Relaxed structures from a DFT study of interstitial B at the coincidence interface of NiAl(110) with O-terminated α-quartz SiO2(0001)

They can include metastable forms and reference structures, such as a clean host or a free molecule. Learned potentials proposed many of the starting structures, and made any amorphous part.

A periodic cell (Al92BNi92O96Si40), relaxed in r2SCAN with the first 54 atoms held:
321
Lattice="8.5906 0 0 0 20.2483 0 -0.2055 -1.1179 22.9978" pbc="T T T"
Al 0.323 1.729 0.011
Al 5.979 9.548 0.025
Al 0.394 13.598 -0.001
Ni 4.376 11.595 0.145
Ni 4.623 15.631 0.084
Ni 7.573 15.771 0.084
Al 6.074 5.73 0.183
Ni 1.766 19.882 0.2
Ni 4.412 19.917 0.238
Ni 7.407 20.069 0.189
Ni 7.306 3.6 0.286
Ni 2.131 4.267 0.263
Ni 1.568 7.398 0.301
Ni 7.726 11.599 0.334
Ni 4.506 3.777 0.377
Ni 7.671 7.635 0.387
Ni 3.167 9.546 0.438
Ni 1.755 11.624 0.533
O 2.204 10.683 20.132
Si 1.721 12.199 20.113
Si 6.151 -0.818 20.418
Si 1.805 7.101 20.401
Si 5.924 9.851 20.381
Si 6.051 14.707 20.443
Si 1.688 17.089 20.406
Si 5.831 4.633 20.533
Si 1.35 2.234 20.606
O 5.475 0.411 21.19
O 1.165 8.38 21.202
O 6.087 8.532 21.294
O 2.344 15.921 21.348
O 1.01 3.581 21.419
O 5.422 11.062 21.354
O 6.557 13.489 21.383
O 5.229 15.69 21.448
O 6.41 18.176 21.432
O 2.326 6.003 21.451
Al 2.36 9.73 21.535
O 0.728 17.831 21.503
O 6.87 3.853 21.569
O 1.46 12.817 21.64
O 1.416 0.973 21.668
O 4.889 5.296 21.715
Al -0.101 4.444 22.546
Al 3.287 5 22.596
Al 5.874 12.322 22.563
Al 5.809 16.915 22.613
Al 5.644 0.659 22.918
Al 0.334 8.46 22.94
Al 3.006 16.685 22.894
Al 0.069 16.781 22.876
Al 2.833 0.674 22.972
Al 2.891 12.56 22.989
Ni 1.487 14.754 22.977
Ni 4.7 13.738 1.819
Ni 4.661 17.798 1.828
Ni 7.376 17.82 1.765
Ni 7.427 13.741 1.917
Al 3.172 15.751 1.926
Ni 1.737 17.776 1.897
Ni 7.423 1.657 2.004
Al 0.364 3.665 2.031
Al 0.331 15.74 1.958
Al 6.06 15.767 1.959
Al 0.271 19.831 2.038
Ni 1.722 1.569 2.058
Ni 4.567 1.617 2.07
Ni 4.499 5.679 2.069
Ni 7.556 5.66 2.068
Al 3.201 7.742 2.057
Al 6.01 7.655 2.086
Ni 7.481 9.669 2.059
Al 6.046 11.714 2.067
Ni 1.76 13.708 2.09
Al 3.123 19.826 2.115
Al 6.002 19.873 2.052
Al 3.117 3.604 2.25
Al 6.003 3.671 2.202
Ni 1.769 5.711 2.185
Ni 4.724 9.713 2.192
Al 3.273 11.693 2.249
Al 0.373 7.71 2.267
Ni 1.696 9.729 2.317
Al 0.285 11.722 2.319
Ni 1.761 15.758 3.933
Ni 4.617 15.792 3.939
Al 0.277 17.784 3.905
Al 3.183 17.789 3.924
Al 6.037 17.808 3.94
Al 6.027 13.761 4.03
Ni 7.457 15.767 3.966
Ni 4.596 19.823 4.047
Ni 7.461 19.826 4.046
Al 0.284 1.612 4.08
Al 3.141 1.602 4.127
Al 6.035 1.614 4.099
Ni 7.497 3.633 4.109
Al 0.318 5.661 4.145
Al 6.036 5.651 4.11
Ni 4.614 7.668 4.086
Ni 7.444 7.659 4.109
Al 0.3 13.76 4.098
Al 3.231 13.757 4.063
Ni 1.689 19.828 4.063
Ni 1.685 3.634 4.175
Ni 4.591 3.628 4.167
Al 3.167 5.661 4.168
Ni 1.8 7.695 4.17
Al 0.287 9.716 4.219
Al 3.22 9.709 4.204
Al 6.071 9.702 4.168
Ni 1.788 11.729 4.239
Ni 4.665 11.723 4.225
Ni 7.419 11.761 4.22
Ni 1.731 17.826 5.882
Ni 7.492 17.779 5.946
Al 0.369 15.775 5.988
Al 3.159 15.787 5.997
Al 6.006 15.786 5.985
Ni 4.563 17.84 5.968
Al 6.044 19.842 6.047
Ni 4.607 1.644 6.127
Ni 7.491 5.678 6.144
Al 6.037 7.681 6.138
Ni 1.801 13.745 6.116
Ni 7.437 13.772 6.132
Al 0.288 19.837 6.088
Al 3.135 19.858 6.063
Ni 1.68 1.616 6.166
Ni 7.486 1.618 6.159
Al 3.124 3.643 6.167
Al 6.07 3.638 6.17
Al 0.306 3.659 6.207
Ni 4.613 5.636 6.156
Ni 1.718 5.699 6.184
Al 0.311 7.708 6.163
Al 3.204 7.692 6.159
Ni 1.748 9.731 6.214
Ni 4.639 9.713 6.231
Ni 7.474 9.726 6.191
Al 0.309 11.749 6.233
Al 3.205 11.738 6.234
Ni 4.618 13.758 6.157
Al 6.059 11.761 6.254
Ni 7.541 15.789 7.885
Al 0.348 17.815 7.928
Al 6.024 17.785 7.909
Ni 4.498 15.815 7.998
Al 3.103 17.839 7.953
Ni 4.583 19.826 8.003
Al 3.151 1.609 8.094
Al 6.042 1.577 8.128
Ni 4.545 3.638 8.137
Al 6.09 5.664 8.112
Ni 1.795 7.726 8.133
Ni 7.445 7.725 8.138
Al 0.367 13.783 8.059
Ni 7.463 19.846 8.11
Ni 1.7 -0.386 8.185
Al 0.285 1.618 8.22
Al 0.285 5.727 8.227
Al 3.16 5.675 8.15
Ni 4.609 7.694 8.162
Al 0.299 9.735 8.216
Al 3.19 9.725 8.199
Al 6.081 9.746 8.185
Al 3.223 13.755 8.214
Ni 1.818 15.748 8.174
Ni 1.723 3.66 8.3
Ni 7.55 3.651 8.252
Ni 4.644 11.739 8.278
Ni 1.777 11.79 8.303
Al 5.978 13.854 8.279
Ni 7.439 11.842 8.369
Ni 7.411 17.918 9.749
Ni 6.094 15.839 9.808
Ni 4.602 17.776 9.754
Ni 1.819 1.612 10.043
Ni 4.58 1.633 9.977
Ni 1.764 5.678 10.033
Ni 4.673 5.729 9.964
Ni 4.677 9.688 10.032
Ni 7.652 13.881 10.024
Al 0.187 15.993 9.969
Ni 1.696 17.835 9.958
Ni 7.374 1.663 10.111
Al 5.983 3.635 10.069
Ni 7.407 5.626 10.148
Ni 0.329 7.665 10.058
Ni 7.445 9.642 10.114
Ni 1.736 9.744 10.07
Al 3.298 -0.452 10.207
Ni 5.913 -0.467 10.157
Al 6.085 7.694 10.225
Ni 1.633 13.793 10.164
Al 3.255 11.661 10.344
Al 3.301 15.855 10.333
Al 0.139 -0.36 10.352
Al 3.143 7.703 10.416
Al 0.323 11.767 10.378
Al 3.246 3.7 10.476
Al 0.387 3.6 10.613
Al 6.048 11.842 10.554
B 0.209 14.232 11.483
O 4.55 12.396 11.623
Al 6.023 17.384 11.641
O 7.62 11.231 11.691
O 3.196 14.617 11.666
Al 5.524 0.894 12.082
Al 0.936 8 12.214
Al 1.356 18.319 12.212
O 0.269 -0.487 12.314
O 3.633 4.144 12.252
O 0.638 4.163 12.325
Al 5.265 5.384 12.283
O 7.072 5.582 12.305
O 2.764 7.948 12.296
O 7.074 1.399 12.719
Si 3.937 13.556 12.662
O 0.417 14.81 12.67
O 7.395 17.058 12.668
O 4.703 17.134 12.752
O 2.818 19.075 12.806
O 4.413 1.704 13.141
O 0.447 9.381 13.117
Si 8.344 5.168 13.19
O 4.984 6.832 13.166
Si 8.135 10.685 13.182
Si 8.256 0.591 13.41
Si 3.992 3.169 13.506
Si 3.821 7.814 13.545
O 5.116 14.289 13.527
Si 8.282 16.044 13.466
Si 4.032 18.334 13.537
O 0.628 6.587 13.697
O 2.93 12.752 13.694
O 0.397 11.93 13.8
O 0.984 17.152 13.764
O 5.216 19.459 13.801
O 5.285 4.162 13.943
O 0.78 1.625 13.953
O 4.414 9.254 13.995
O 6.8 10.391 14.019
O 7.784 4.58 14.609
O 7.463 15.261 14.608
O 7.654 -0.262 14.676
O 2.895 3.095 14.684
Si 1.747 12.171 14.674
O 2.983 7.168 14.77
Si 5.705 9.621 14.899
Si 5.991 14.578 14.872
O 3.388 17.713 14.911
Si 6.153 -0.644 15.14
Si 1.719 2.087 15.176
Si 6.306 4.374 15.226
Si 1.452 6.928 15.164
Si 1.858 17.332 15.203
O 2.038 10.763 15.447
O 6.292 8.267 15.575
O 6.17 13.145 15.579
O 2.252 0.719 15.847
O 0.945 8.304 15.844
O 1.467 13.271 15.827
O 1.622 15.883 15.785
O 5.305 15.624 15.897
O 6.123 18.186 15.884
O 5.487 0.509 16.038
O 5.826 5.669 16.047
O 6.218 3.048 16.11
O 1.392 5.645 16.122
O 5.279 10.656 16.053
O 1.204 18.5 16.077
O 0.96 2.97 16.304
Si 1.554 9.66 16.549
Si 6.054 7.136 16.703
Si 5.704 12.07 16.692
Si 1.542 14.589 16.739
Si 5.712 16.914 16.797
Si 1.725 -0.418 16.862
Si 5.678 1.798 16.979
Si 1.231 4.353 17.095
O 2.842 9.257 17.43
O 0.376 10.249 17.49
O 4.38 12.569 17.456
O 4.257 2.191 17.641
O 7.392 7.044 17.615
O 4.766 7.487 17.6
O 0.194 14.7 17.622
O 2.883 14.674 17.625
O 0.455 0.116 17.681
O 6.934 11.91 17.701
O 7.044 16.663 17.683
O 4.385 17.202 17.68
O 2.986 -0.793 17.778
O 2.576 4.206 18.017
O -0.114 4.621 17.962
O 6.761 1.446 18.098
Si 3.869 8.541 18.442
Si 8.064 11.119 18.52
Si 3.852 13.702 18.465
Si 8.147 15.867 18.55
Si 3.863 18.408 18.629
Si 3.604 3.167 18.747
Si 7.956 5.977 18.688
Si 8.045 0.755 18.765
O 5.127 14.408 19.146
O 0.818 16.74 19.079
O 4.824 9.601 19.195
O 0.379 12.274 19.227
O 5.212 19.083 19.154
O 0.653 6.565 19.428
O 0.194 1.954 19.538
O 4.848 3.888 19.503
O 3.049 7.692 19.556
O 7.341 10.202 19.638
O 2.938 13.111 19.628
O 6.744 5.652 19.701
O 7.596 -0.404 19.785
O 2.773 2.323 19.842
O 7.426 15.334 19.877
O 2.951 17.941 19.868

A periodic cell (Al92BNi92O96Si40), relaxed in r2SCAN with the first 54 atoms held:
321
Lattice="8.5906 0 0 0 20.2483 0 -0.2055 -1.1179 22.9978" pbc="T T T"
Al 0.323 1.729 0.011
Al 5.979 9.548 0.025
Al 0.394 13.598 -0.001
Ni 4.376 11.595 0.145
Ni 4.623 15.631 0.084
Ni 7.573 15.771 0.084
Al 6.074 5.73 0.183
Ni 1.766 19.882 0.2
Ni 4.412 19.917 0.238
Ni 7.407 20.069 0.189
Ni 7.306 3.6 0.286
Ni 2.131 4.267 0.263
Ni 1.568 7.398 0.301
Ni 7.726 11.599 0.334
Ni 4.506 3.777 0.377
Ni 7.671 7.635 0.387
Ni 3.167 9.546 0.438
Ni 1.755 11.624 0.533
O 2.204 10.683 20.132
Si 1.721 12.199 20.113
Si 6.151 -0.818 20.418
Si 1.805 7.101 20.401
Si 5.924 9.851 20.381
Si 6.051 14.707 20.443
Si 1.688 17.089 20.406
Si 5.831 4.633 20.533
Si 1.35 2.234 20.606
O 5.475 0.411 21.19
O 1.165 8.38 21.202
O 6.087 8.532 21.294
O 2.344 15.921 21.348
O 1.01 3.581 21.419
O 5.422 11.062 21.354
O 6.557 13.489 21.383
O 5.229 15.69 21.448
O 6.41 18.176 21.432
O 2.326 6.003 21.451
Al 2.36 9.73 21.535
O 0.728 17.831 21.503
O 6.87 3.853 21.569
O 1.46 12.817 21.64
O 1.416 0.973 21.668
O 4.889 5.296 21.715
Al -0.101 4.444 22.546
Al 3.287 5 22.596
Al 5.874 12.322 22.563
Al 5.809 16.915 22.613
Al 5.644 0.659 22.918
Al 0.334 8.46 22.94
Al 3.006 16.685 22.894
Al 0.069 16.781 22.876
Al 2.833 0.674 22.972
Al 2.891 12.56 22.989
Ni 1.487 14.754 22.977
Ni 4.696 13.734 1.827
Ni 4.66 17.794 1.837
Ni 7.375 17.817 1.774
Ni 7.425 13.74 1.918
Al 3.174 15.748 1.94
Ni 1.738 17.773 1.902
Ni 7.424 1.65 2.008
Al 0.363 3.654 2.035
Al 0.327 15.739 1.968
Al 6.057 15.764 1.976
Al 0.27 19.825 2.046
Ni 1.722 1.562 2.067
Ni 4.567 1.612 2.077
Ni 4.499 5.675 2.062
Ni 7.559 5.651 2.06
Al 3.199 7.737 2.053
Al 6.014 7.651 2.079
Ni 7.482 9.668 2.053
Al 6.047 11.714 2.063
Ni 1.758 13.71 2.096
Al 3.124 19.819 2.123
Al 6.002 19.867 2.062
Al 6.005 3.661 2.203
Ni 1.764 5.705 2.18
Ni 4.726 9.711 2.188
Al 3.266 11.691 2.249
Al 3.117 3.597 2.254
Al 0.366 7.701 2.262
Ni 1.686 9.723 2.309
Al 0.284 11.724 2.316
Al 0.272 17.774 3.919
Al 3.185 17.779 3.942
Al 6.028 13.758 4.043
Ni 1.754 15.755 3.952
Ni 4.616 15.777 3.979
Ni 7.454 15.76 4.001
Al 6.035 17.795 3.963
Al 0.284 1.596 4.094
Al 3.141 1.591 4.142
Al 6.037 1.597 4.111
Ni 7.494 3.615 4.122
Al 0.305 5.649 4.14
Al 6.051 5.642 4.103
Ni 4.628 7.66 4.065
Ni 7.445 7.656 4.111
Al 3.215 13.748 4.08
Al 0.299 13.76 4.106
Ni 1.69 19.816 4.078
Ni 4.597 19.812 4.066
Ni 7.459 19.812 4.064
Ni 1.675 3.627 4.183
Ni 4.604 3.619 4.171
Al 3.168 5.649 4.153
Ni 1.78 7.688 4.158
Al 0.275 9.706 4.213
Al 3.213 9.702 4.187
Al 6.08 9.696 4.161
Ni 1.764 11.714 4.24
Ni 4.67 11.718 4.206
Ni 7.424 11.761 4.213
Ni 1.724 17.805 5.889
Al 0.356 15.759 6.039
Al 3.136 15.766 6.035
Al 6.028 15.773 6.043
Ni 4.567 17.809 6.001
Ni 7.49 17.769 5.98
Ni 4.616 1.621 6.146
Ni 4.646 5.615 6.118
Ni 1.698 5.681 6.144
Al 3.227 7.672 6.083
Al 0.295 19.819 6.113
Al 3.136 19.838 6.085
Al 6.034 19.819 6.079
Ni 1.677 1.601 6.193
Ni 7.482 1.585 6.175
Al 0.301 3.635 6.229
Al 3.129 3.622 6.156
Al 6.078 3.609 6.192
Ni 7.495 5.647 6.17
Al 0.282 7.689 6.176
Al 6.064 7.662 6.151
Ni 1.723 9.72 6.196
Ni 4.654 9.697 6.188
Ni 7.474 9.713 6.209
Al 0.291 11.731 6.245
Al 3.206 11.728 6.204
Al 6.053 11.752 6.238
Ni 1.763 13.719 6.154
Ni 4.612 13.756 6.156
Ni 7.46 13.767 6.156
Ni 1.858 7.7 8.003
Ni 4.488 15.812 8.03
Ni 7.582 15.779 8.018
Al 0.353 17.789 7.955
Al 3.081 17.814 7.962
Al 6.032 17.777 7.96
Al 3.154 1.586 8.109
Ni 4.535 3.604 8.141
Al 3.17 5.644 8.061
Al 6.061 5.638 8.121
Ni 4.585 7.665 8.088
Al 3.188 9.713 8.126
Al 0.348 13.747 8.143
Ni 4.556 19.802 8.059
Ni 7.467 19.808 8.13
Ni 1.716 -0.398 8.227
Al 0.277 1.597 8.249
Al 6.052 1.551 8.163
Al 6.045 9.7 8.175
Ni 1.781 11.756 8.249
Al 3.213 13.75 8.196
Al 5.966 13.845 8.229
Ni 1.737 3.626 8.295
Ni 7.575 3.663 8.329
Al 0.316 5.717 8.256
Ni 7.417 7.67 8.274
Al 0.297 9.687 8.26
Ni 4.634 11.732 8.252
Ni 1.774 15.727 8.282
Ni 7.394 11.76 8.352
Ni 6.076 15.85 9.847
Ni 4.556 17.767 9.763
Ni 7.467 17.842 9.792
Ni 7.492 13.825 9.938
Ni 4.567 1.58 10.003
Ni 1.908 5.594 9.987
Ni 4.579 5.652 9.952
Ni 0.696 7.666 10.008
Ni 4.573 9.748 10.001
Ni 1.845 9.824 10.042
Ni 1.675 17.825 9.957
Ni 1.838 1.576 10.06
Al 5.966 3.631 10.073
Ni 1.762 13.699 10.094
Ni 7.374 1.675 10.164
Ni 7.335 5.834 10.18
Al 5.685 7.704 10.247
Ni 7.344 9.521 10.156
Ni 5.927 19.739 10.175
Al 0.118 -0.377 10.344
Al 3.266 11.747 10.328
Al 0.292 11.774 10.312
Al 0.232 15.882 10.317
Al 3.298 -0.498 10.429
Al 3.282 15.836 10.36
Al 3.261 3.611 10.532
Al 3.096 7.72 10.472
Al 0.407 3.61 10.564
Al 6.04 11.783 10.555
B 7.68 7.71 10.761
O 4.574 12.404 11.621
O 7.634 11.313 11.686
O 3.147 14.582 11.676
Al 6.006 17.529 11.663
O 0.179 15.353 12.021
Al 5.522 0.898 12.096
Al 1.361 18.376 12.182
O 0.313 -0.416 12.313
O 3.634 4.119 12.308
O 0.646 4.219 12.265
Al 5.192 5.36 12.297
O 6.997 5.453 12.326
Al 0.899 8.01 12.281
O 2.718 7.948 12.359
O 7.105 1.453 12.628
O 2.906 19.211 12.555
Si 3.937 13.547 12.664
O 4.607 17.178 12.681
O 7.226 17.392 12.903
O 0.478 9.463 13.091
O 4.454 1.709 13.202
Si 8.315 5.14 13.181
O 4.963 6.836 13.153
Si 8.139 10.749 13.173
Si 8.203 16.193 13.241
Si 8.269 0.664 13.379
Si 4.019 18.431 13.442
O 5.123 14.299 13.493
Si 4.004 3.161 13.575
Si 3.802 7.806 13.58
O 0.58 6.592 13.703
O 2.948 12.732 13.699
O 0.988 17.241 13.681
O 5.236 19.511 13.738
O 0.385 11.98 13.831
O 0.775 1.707 13.939
O 5.263 4.173 14.017
O 4.4 9.24 14.038
O 6.79 10.396 13.969
O 7.562 15.195 14.354
O 7.802 4.535 14.61
O 7.645 -0.157 14.651
O 2.901 3.081 14.743
Si 1.754 12.186 14.684
O 2.973 7.123 14.793
Si 6.089 14.605 14.774
O 3.297 17.926 14.808
Si 5.71 9.653 14.894
Si 6.154 -0.583 15.101
Si 1.819 17.377 15.134
Si 1.703 2.086 15.2
Si 1.432 6.915 15.174
Si 6.326 4.388 15.257
O 2.029 10.77 15.45
O 6.249 13.199 15.547
O 6.32 8.321 15.598
O 1.728 15.897 15.681
O 2.197 0.678 15.814
O 0.942 8.308 15.833
O 1.513 13.292 15.838
O 5.445 15.698 15.787
O 6.135 18.266 15.865
O 5.465 0.566 15.989
O 5.884 5.715 16.042
O 5.296 10.725 16.016
O 1.357 5.634 16.128
O 1.145 18.463 16.102
O 6.239 3.089 16.177
O 0.952 2.951 16.346
Si 1.544 9.667 16.548
Si 6.078 7.179 16.713
Si 5.733 12.138 16.654
Si 1.572 14.648 16.691
Si 5.755 16.966 16.749
Si 1.697 -0.449 16.859
Si 5.671 1.811 16.985
Si 1.214 4.349 17.115
O 2.831 9.26 17.431
O 4.398 12.656 17.389
O 0.361 10.257 17.483
O 0.199 14.785 17.534
O 4.243 2.195 17.64
O 7.403 7.081 17.642
O 4.77 7.506 17.591
O 2.877 14.736 17.634
O 4.404 17.218 17.611
O 0.45 0.109 17.692
O 6.932 11.943 17.697
O 7.056 16.733 17.682
O 2.977 -0.81 17.758
O 2.566 4.217 18.03
O -0.134 4.627 17.974
O 6.741 1.412 18.102
Si 3.864 8.547 18.441
Si 3.844 13.734 18.445
Si 8.055 11.135 18.513
Si 8.145 15.895 18.526
Si 3.871 18.393 18.6
Si 7.949 5.989 18.699
Si 8.04 0.75 18.771
Si 3.599 3.173 18.751
O 0.809 16.75 19.087
O 4.815 9.604 19.201
O 0.374 12.28 19.23
O 5.109 14.419 19.158
O 5.21 19.071 19.154
O 0.653 6.558 19.437
O 0.19 1.955 19.538
O 4.849 3.888 19.501
O 3.046 7.686 19.548
O 7.331 10.21 19.625
O 2.93 13.097 19.587
O 6.734 5.664 19.706
O 7.6 -0.406 19.798
O 2.772 2.324 19.844
O 7.42 15.313 19.834
O 2.963 17.91 19.839

A periodic cell (Al92BNi92O96Si40), relaxed in r2SCAN with the first 54 atoms held:
321
Lattice="8.5906 0 0 0 20.2483 0 -0.2055 -1.1179 22.9978" pbc="T T T"
Al 0.323 1.729 0.011
Al 5.979 9.548 0.025
Al 0.394 13.598 -0.001
Ni 4.376 11.595 0.145
Ni 4.623 15.631 0.084
Ni 7.573 15.771 0.084
Al 6.074 5.73 0.183
Ni 1.766 19.882 0.2
Ni 4.412 19.917 0.238
Ni 7.407 20.069 0.189
Ni 7.306 3.6 0.286
Ni 2.131 4.267 0.263
Ni 1.568 7.398 0.301
Ni 7.726 11.599 0.334
Ni 4.506 3.777 0.377
Ni 7.671 7.635 0.387
Ni 3.167 9.546 0.438
Ni 1.755 11.624 0.533
O 2.204 10.683 20.132
Si 1.721 12.199 20.113
Si 6.151 -0.818 20.418
Si 1.805 7.101 20.401
Si 5.924 9.851 20.381
Si 6.051 14.707 20.443
Si 1.688 17.089 20.406
Si 5.831 4.633 20.533
Si 1.35 2.234 20.606
O 5.475 0.411 21.19
O 1.165 8.38 21.202
O 6.087 8.532 21.294
O 2.344 15.921 21.348
O 1.01 3.581 21.419
O 5.422 11.062 21.354
O 6.557 13.489 21.383
O 5.229 15.69 21.448
O 6.41 18.176 21.432
O 2.326 6.003 21.451
Al 2.36 9.73 21.535
O 0.728 17.831 21.503
O 6.87 3.853 21.569
O 1.46 12.817 21.64
O 1.416 0.973 21.668
O 4.889 5.296 21.715
Al -0.101 4.444 22.546
Al 3.287 5 22.596
Al 5.874 12.322 22.563
Al 5.809 16.915 22.613
Al 5.644 0.659 22.918
Al 0.334 8.46 22.94
Al 3.006 16.685 22.894
Al 0.069 16.781 22.876
Al 2.833 0.674 22.972
Al 2.891 12.56 22.989
Ni 1.487 14.754 22.977
Ni 4.699 13.734 1.827
Ni 4.662 17.789 1.839
Ni 7.378 17.813 1.774
Ni 7.428 13.738 1.922
Al 3.175 15.745 1.945
Ni 1.737 17.768 1.903
Ni 1.728 1.56 2.048
Ni 7.425 1.653 2.001
Al 0.37 3.659 2.023
Al 0.331 15.735 1.971
Al 6.059 15.76 1.978
Al 0.273 19.82 2.035
Al 6.003 19.862 2.046
Ni 4.568 1.61 2.053
Ni 4.502 5.676 2.069
Ni 7.561 5.655 2.062
Al 3.202 7.738 2.054
Al 6.014 7.652 2.086
Ni 7.483 9.667 2.055
Al 6.048 11.712 2.067
Ni 1.759 13.705 2.098
Al 3.127 19.808 2.113
Al 3.122 3.598 2.241
Al 6.003 3.666 2.195
Ni 1.771 5.705 2.181
Ni 4.724 9.709 2.192
Al 3.271 11.69 2.249
Al 0.374 7.703 2.267
Ni 1.694 9.725 2.313
Al 0.285 11.72 2.318
Al 0.28 17.77 3.925
Al 3.183 17.77 3.947
Al 6.035 13.75 4.05
Ni 1.754 15.751 3.966
Ni 4.622 15.773 3.988
Ni 7.462 15.751 4.004
Al 6.043 17.784 3.958
Ni 4.607 19.794 4.035
Ni 7.458 19.81 4.032
Al 0.29 1.597 4.059
Al 3.159 1.582 4.103
Al 6.031 1.599 4.08
Ni 7.502 3.621 4.088
Al 0.324 5.647 4.141
Al 6.043 5.643 4.104
Ni 7.45 7.648 4.111
Ni 4.615 7.661 4.08
Al 3.222 13.749 4.081
Al 0.3 13.753 4.115
Ni 1.698 19.81 4.051
Ni 1.7 3.616 4.158
Ni 4.594 3.626 4.156
Al 3.169 5.653 4.161
Ni 1.803 7.688 4.169
Al 0.29 9.704 4.218
Al 3.217 9.7 4.2
Al 6.075 9.691 4.162
Ni 1.778 11.718 4.236
Ni 4.668 11.714 4.215
Ni 7.426 11.747 4.218
Ni 1.726 17.82 5.917
Al 3.14 15.768 6.047
Al 6.037 15.762 6.048
Ni 4.584 17.794 5.997
Ni 7.491 17.758 5.981
Al 6.049 19.812 6.037
Ni 1.725 1.583 6.104
Ni 4.608 1.621 6.109
Ni 7.474 1.601 6.106
Al 6.062 3.624 6.149
Ni 4.614 5.632 6.142
Ni 7.499 5.641 6.147
Al 6.042 7.659 6.132
Ni 1.774 13.725 6.146
Al 0.363 15.759 6.055
Al 0.275 19.815 6.056
Al 3.169 19.826 6.056
Al 0.328 3.635 6.167
Al 3.139 3.623 6.163
Ni 1.732 5.675 6.181
Al 0.318 7.686 6.16
Al 3.205 7.678 6.154
Ni 1.75 9.723 6.219
Ni 4.644 9.694 6.219
Ni 7.469 9.702 6.185
Al 0.302 11.733 6.243
Al 3.212 11.725 6.218
Al 6.056 11.748 6.244
Ni 4.615 13.754 6.157
Ni 7.468 13.758 6.177
Ni 4.501 15.809 8.038
Ni 7.58 15.775 8.032
Al 0.339 17.793 7.981
Al 3.102 17.813 7.971
Al 6.046 17.767 7.962
Ni 4.654 19.802 8.025
Al 0.35 1.603 8.083
Al 3.185 1.592 8.101
Al 6.015 1.576 8.09
Al 6.095 5.637 8.105
Al 3.171 5.652 8.145
Ni 1.798 7.696 8.132
Ni 7.451 7.694 8.129
Ni 1.676 19.839 8.068
Ni 7.45 19.842 8.109
Ni 4.553 3.613 8.162
Ni 7.554 3.621 8.175
Al 0.296 5.695 8.218
Ni 4.617 7.66 8.152
Al 0.298 9.706 8.208
Al 3.199 9.689 8.191
Al 6.076 9.711 8.178
Al 0.374 13.749 8.16
Al 3.218 13.744 8.201
Al 5.966 13.84 8.247
Ni 1.745 3.641 8.284
Ni 1.803 11.738 8.262
Ni 4.634 11.715 8.268
Ni 7.408 11.787 8.346
Ni 1.786 15.736 8.323
Ni 4.591 17.809 9.796
Ni 7.441 17.897 9.828
Ni 7.492 1.7 9.942
Ni 6.08 15.86 9.861
Al 3.178 -0.448 9.957
Ni 1.781 1.614 10.008
Ni 1.775 5.647 10.028
Ni 4.682 5.693 9.964
Ni 4.676 9.645 10.027
Ni 7.503 13.821 9.952
Ni 1.683 17.863 9.985
Ni 4.617 1.575 10.097
Al 6.037 3.611 10.055
Ni 7.43 5.604 10.134
Ni 0.333 7.632 10.057
Ni 7.454 9.608 10.102
Ni 1.739 9.705 10.056
Ni 1.8 13.666 10.116
Al 6.092 7.662 10.22
Al 0.146 -0.336 10.342
Al 3.255 11.62 10.347
Al 0.315 11.759 10.321
Al 3.316 15.835 10.348
Al 0.219 15.912 10.296
Ni 5.915 -0.434 10.422
Al 3.152 7.665 10.422
Al 3.262 3.67 10.47
Al 0.4 3.596 10.637
Al 6.041 11.745 10.552
B 6.617 1.036 11.477
O 4.566 12.347 11.622
O 3.163 14.552 11.649
O 7.639 11.27 11.68
Al 5.992 17.477 11.704
O 0.192 15.373 11.993
Al 0.942 7.999 12.207
Al 1.477 18.44 12.203
Al 4.392 0.226 12.291
O 3.66 4.071 12.261
Al 5.247 5.347 12.268
O 7.05 5.546 12.32
O 2.767 7.906 12.302
O 0.381 -0.402 12.418
O 0.642 4.167 12.351
Si 3.941 13.51 12.645
O 6.976 1.292 12.769
O 4.625 17.029 12.768
O 7.222 17.389 12.943
O 3.006 19.176 12.888
O 0.479 9.404 13.089
Si 8.332 5.165 13.206
O 4.942 6.74 13.224
Si 8.153 10.7 13.163
Si 8.219 16.191 13.23
O 4.216 1.608 13.29
Si 8.263 0.592 13.49
O 5.129 14.252 13.483
Si 3.947 3.136 13.558
Si 3.813 7.777 13.562
O 0.602 6.59 13.715
O 2.945 12.719 13.694
O 1.022 17.218 13.683
Si 4.05 18.17 13.671
O 0.399 11.938 13.808
O 5.179 19.377 13.867
O 0.667 1.729 14.035
O 5.286 4.052 13.982
O 4.43 9.218 13.975
O 6.812 10.367 13.977
O 7.569 15.16 14.316
O 7.777 4.568 14.624
O 7.637 -0.225 14.745
O 2.826 3.169 14.724
Si 1.755 12.159 14.672
O 2.953 7.184 14.798
Si 6.103 14.569 14.754
Si 5.712 9.625 14.874
O 3.321 17.624 14.989
Si 6.143 -0.619 15.191
Si 1.679 2.135 15.229
Si 6.301 4.365 15.247
Si 1.423 6.934 15.182
Si 1.745 17.319 15.189
O 2.039 10.752 15.446
O 6.265 13.17 15.54
O 6.293 8.285 15.584
O 2.223 0.732 15.826
O 1.489 13.266 15.822
O 5.466 15.666 15.776
O 1.474 15.893 15.796
O 0.914 8.311 15.858
O 5.441 0.57 15.999
O 5.807 5.681 16.025
O 5.29 10.701 15.994
O 6.104 18.242 15.965
O 1.145 18.536 16.031
O 1.363 5.654 16.148
O 6.256 3.078 16.191
O 0.945 2.972 16.398
Si 1.546 9.661 16.555
Si 5.737 12.107 16.642
Si 6.044 7.142 16.695
Si 1.528 14.581 16.733
Si 1.738 -0.428 16.845
Si 5.774 16.89 16.792
Si 5.678 1.811 16.999
Si 1.222 4.378 17.143
O 2.835 9.254 17.433
O 4.408 12.632 17.384
O 0.377 10.265 17.494
O 7.38 7.041 17.61
O 4.758 7.488 17.595
O 2.898 14.712 17.576
O 0.52 0.104 17.736
O 4.252 2.196 17.651
O 6.929 11.914 17.691
O 0.212 14.635 17.668
O 7.117 16.644 17.651
O 4.454 17.122 17.705
O 3.035 19.368 17.675
O 2.584 4.238 18.042
O -0.123 4.63 18.009
O 6.768 1.375 18.08
Si 3.865 8.54 18.443
Si 3.853 13.722 18.426
Si 8.055 11.126 18.52
Si 8.173 15.834 18.558
Si 3.891 18.358 18.603
Si 7.94 5.997 18.704
Si 8.063 0.738 18.779
Si 3.602 3.178 18.756
O 5.12 14.407 19.149
O 0.833 16.718 19.078
O 5.213 19.074 19.149
O 4.818 9.6 19.198
O 0.359 12.268 19.254
O 0.642 6.589 19.43
O 0.179 1.958 19.549
O 4.858 3.88 19.504
O 3.05 7.685 19.554
O 7.333 10.196 19.628
O 2.913 13.107 19.56
O 6.727 5.675 19.714
O 7.604 -0.418 19.796
O 2.768 2.321 19.835
O 2.946 17.936 19.835
O 7.42 15.342 19.879
